Relaxed surfaces of Zr4GeGa3 (Imm2)

Miller indices refer to the conventional cell with roughly a = 3.9 Å, b = 3.9 Å, c = 20.4 Å. A slab's termination, or an adsorbate's site, needn't be the most stable one. Unless it was free, the lattice is the bulk crystal's, which may come from another functional.

A (001) slab (3 Ga, 1 Ge and 4 Zr atoms), relaxed in r2SCAN with the first 4 atoms held:
8
Lattice="3.8515 0 0 0 3.8737 0 0 0 23.0318" pbc="T T F"
Zr 1.926 0 6.449
Ga 0 1.937 6.67
Ge 0 0 8.538
Zr 1.926 1.937 9.18
Zr 0 0 11.367
Ga 1.926 1.937 11.981
Ga 0 1.937 13.731
Zr 1.926 0 14.095

A (001) slab with H added as an adsorbate (12 Ga, 4 Ge, 1 H and 16 Zr atoms), relaxed in r2SCAN with the first 16 atoms held:
33
Lattice="0 7.7474 0 -7.7031 -3.8737 0 0 0 23.0318" pbc="T T F"
Zr -5.777 0 6.449
Zr -1.926 0 6.449
Zr -5.777 3.874 6.449
Zr -1.926 3.874 6.449
Ga -3.852 -1.937 6.67
Ga -3.852 1.937 6.67
Ga 0 1.937 6.67
Ga 0 5.811 6.67
Ge -3.852 0 8.538
Ge 0 0 8.538
Ge -3.852 3.874 8.538
Ge 0 3.874 8.538
Zr -5.777 -1.937 9.18
Zr -5.777 1.937 9.18
Zr -1.926 1.937 9.18
Zr -1.926 5.811 9.18
Zr -7.702 -3.874 11.321
Zr -7.702 0 11.382
Zr -3.851 0 11.372
Zr -3.85 3.874 11.373
Ga -5.756 -1.935 11.993
Ga -5.756 1.935 11.993
Ga -1.944 1.939 11.993
Ga -1.944 5.809 11.993
Ga -7.702 -2.041 13.625
Ga -7.702 2.041 13.625
Ga -3.851 -1.937 13.782
Ga -3.85 1.937 13.782
Zr -1.947 0 14.101
Zr -5.754 3.873 14.102
Zr -5.974 0 14.199
Zr -1.726 3.874 14.199
H -7.702 0.003 15.352

A (001) slab with H added as an adsorbate (12 Ga, 4 Ge, 1 H and 16 Zr atoms), relaxed in r2SCAN with the first 16 atoms held:
33
Lattice="0 7.7474 0 -7.7031 -3.8737 0 0 0 23.0318" pbc="T T F"
Zr -5.777 0 6.438
Zr -1.926 0 6.438
Zr -5.777 3.874 6.438
Zr -1.926 3.874 6.438
Ga -3.852 -1.937 6.803
Ga -3.852 1.937 6.803
Ga 0 1.937 6.803
Ga 0 5.811 6.803
Ga -5.777 -1.937 8.533
Ga -5.777 1.937 8.533
Ga -1.926 1.937 8.533
Ga -1.926 5.811 8.533
Zr -3.852 0 9.197
Zr 0 0 9.197
Zr -3.852 3.874 9.197
Zr 0 3.874 9.197
Zr -5.754 -1.941 11.38
Zr -5.754 1.941 11.38
Zr -1.949 1.933 11.38
Zr -1.949 5.815 11.38
Ge 0 0 11.928
Ge -3.87 0 12.014
Ge -3.833 3.874 12.014
Ge 0 3.874 11.965
Ga 0 1.849 13.758
Ga 0 5.898 13.758
Ga -3.852 -1.937 13.921
Ga -3.852 1.937 13.921
Zr -1.924 0 14.07
Zr -5.779 3.874 14.07
Zr -5.901 0 14.167
Zr -1.802 3.874 14.167
H 0 3.874 15.219

A (001) slab with H added as an adsorbate (12 Ga, 4 Ge, 1 H and 16 Zr atoms), relaxed in r2SCAN with the first 16 atoms held:
33
Lattice="0 7.7474 0 -7.7031 -3.8737 0 0 0 23.0318" pbc="T T F"
Zr -5.777 0 6.438
Zr -1.926 0 6.438
Zr -5.777 3.874 6.438
Zr -1.926 3.874 6.438
Ga -3.852 -1.937 6.803
Ga -3.852 1.937 6.803
Ga 0 1.937 6.803
Ga 0 5.811 6.803
Ga -5.777 -1.937 8.533
Ga -5.777 1.937 8.533
Ga -1.926 1.937 8.533
Ga -1.926 5.811 8.533
Zr -3.852 0 9.197
Zr 0 0 9.197
Zr -3.852 3.874 9.197
Zr 0 3.874 9.197
Zr -5.778 -1.948 11.378
Zr -5.778 1.942 11.38
Zr -1.927 1.935 11.387
Zr -1.926 5.808 11.386
Ge -7.696 -0.004 11.992
Ge -3.86 -0.004 11.992
Ge -0.003 -0.002 11.971
Ge -3.85 3.872 11.972
Ga -3.849 1.94 13.826
Ga -0.004 1.928 13.828
Ga -3.85 5.802 13.829
Ga -0.005 5.814 13.825
Zr -1.928 -0.003 14.096
Zr -5.779 3.87 14.092
Zr -1.925 3.871 14.097
Zr -5.78 -0.003 14.277
H -5.803 0.025 16.181

A (001) slab with N added as an adsorbate (12 Ga, 4 Ge, 1 N and 16 Zr atoms), relaxed in r2SCAN with the first 16 atoms held:
33
Lattice="0 7.7474 0 -7.7031 -3.8737 0 0 0 23.0318" pbc="T T F"
Zr -5.777 0 6.438
Zr -1.926 0 6.438
Zr -5.777 3.874 6.438
Zr -1.926 3.874 6.438
Ga -3.852 -1.937 6.803
Ga -3.852 1.937 6.803
Ga 0 1.937 6.803
Ga 0 5.811 6.803
Ga -5.777 -1.937 8.533
Ga -5.777 1.937 8.533
Ga -1.926 1.937 8.533
Ga -1.926 5.811 8.533
Zr -3.852 0 9.197
Zr 0 0 9.197
Zr -3.852 3.874 9.197
Zr 0 3.874 9.197
Zr -1.926 1.941 11.322
Zr -5.74 -1.933 11.376
Zr -5.815 1.94 11.376
Zr -1.926 5.814 11.508
Ge -7.68 -3.861 11.976
Ge -7.68 -0.005 11.975
Ge -3.875 0.013 11.976
Ge -3.875 3.869 11.975
Ga -7.625 -1.931 13.713
Ga -3.929 1.943 13.713
N -1.926 5.817 13.944
Zr -5.778 0.006 14.087
Zr -1.926 0.114 14.096
Zr -1.926 3.775 14.097
Zr -5.777 3.879 14.087
Ga -3.914 -1.93 14.485
Ga -7.641 1.944 14.485

A (001) slab with N added as an adsorbate (12 Ga, 4 Ge, 1 N and 16 Zr atoms), relaxed in r2SCAN with the first 16 atoms held:
33
Lattice="0 7.7474 0 -7.7031 -3.8737 0 0 0 23.0318" pbc="T T F"
Zr -5.777 0 6.449
Zr -1.926 0 6.449
Zr -5.777 3.874 6.449
Zr -1.926 3.874 6.449
Ga -3.852 -1.937 6.67
Ga -3.852 1.937 6.67
Ga 0 1.937 6.67
Ga 0 5.811 6.67
Ge -3.852 0 8.538
Ge 0 0 8.538
Ge -3.852 3.874 8.538
Ge 0 3.874 8.538
Zr -5.777 -1.937 9.18
Zr -5.777 1.937 9.18
Zr -1.926 1.937 9.18
Zr -1.926 5.811 9.18
Zr -0.003 3.888 11.348
Zr -0.003 7.733 11.348
Zr -3.869 -0.017 11.392
Zr -3.869 3.891 11.392
Ga -5.793 -1.937 11.927
Ga -1.976 1.937 11.95
Ga -1.876 5.811 11.927
Ga -5.777 1.937 12.041
Ga -0.108 1.937 13.589
Ga -3.708 5.811 13.674
Ga -7.688 1.937 13.755
Ga -3.885 1.937 13.797
Zr -1.9 0.015 14.119
Zr -1.9 3.859 14.119
Zr -5.771 -0.204 14.247
Zr -5.771 4.078 14.247
N -5.177 -1.937 15.105

A (001) slab (12 Ga, 4 Ge and 16 Zr atoms), relaxed in r2SCAN with the first 16 atoms held:
32
Lattice="0 7.7474 0 -7.7031 -3.8737 0 0 0 23.0318" pbc="T T F"
Zr -5.777 0 6.438
Zr -1.926 0 6.438
Zr -5.777 3.874 6.438
Zr -1.926 3.874 6.438
Ga -3.852 -1.937 6.803
Ga -3.852 1.937 6.803
Ga 0 1.937 6.803
Ga 0 5.811 6.803
Ga -5.777 -1.937 8.533
Ga -5.777 1.937 8.533
Ga -1.926 1.937 8.533
Ga -1.926 5.811 8.533
Zr -3.852 0 9.197
Zr 0 0 9.197
Zr -3.852 3.874 9.197
Zr 0 3.874 9.197
Zr -5.777 -1.937 11.396
Zr -5.777 1.937 11.396
Zr -1.926 1.937 11.393
Zr -1.926 5.811 11.394
Ge -7.702 0 11.973
Ge -3.852 0 11.972
Ge 0.001 0 11.972
Ge -3.852 3.874 11.973
Ga -7.702 -1.936 13.865
Ga -3.85 -1.936 13.867
Ga -3.853 1.937 13.865
Ga -0.001 5.811 13.867
Zr -5.778 0 14.084
Zr -1.926 0 14.08
Zr -5.777 3.874 14.084
Zr -1.926 3.874 14.08
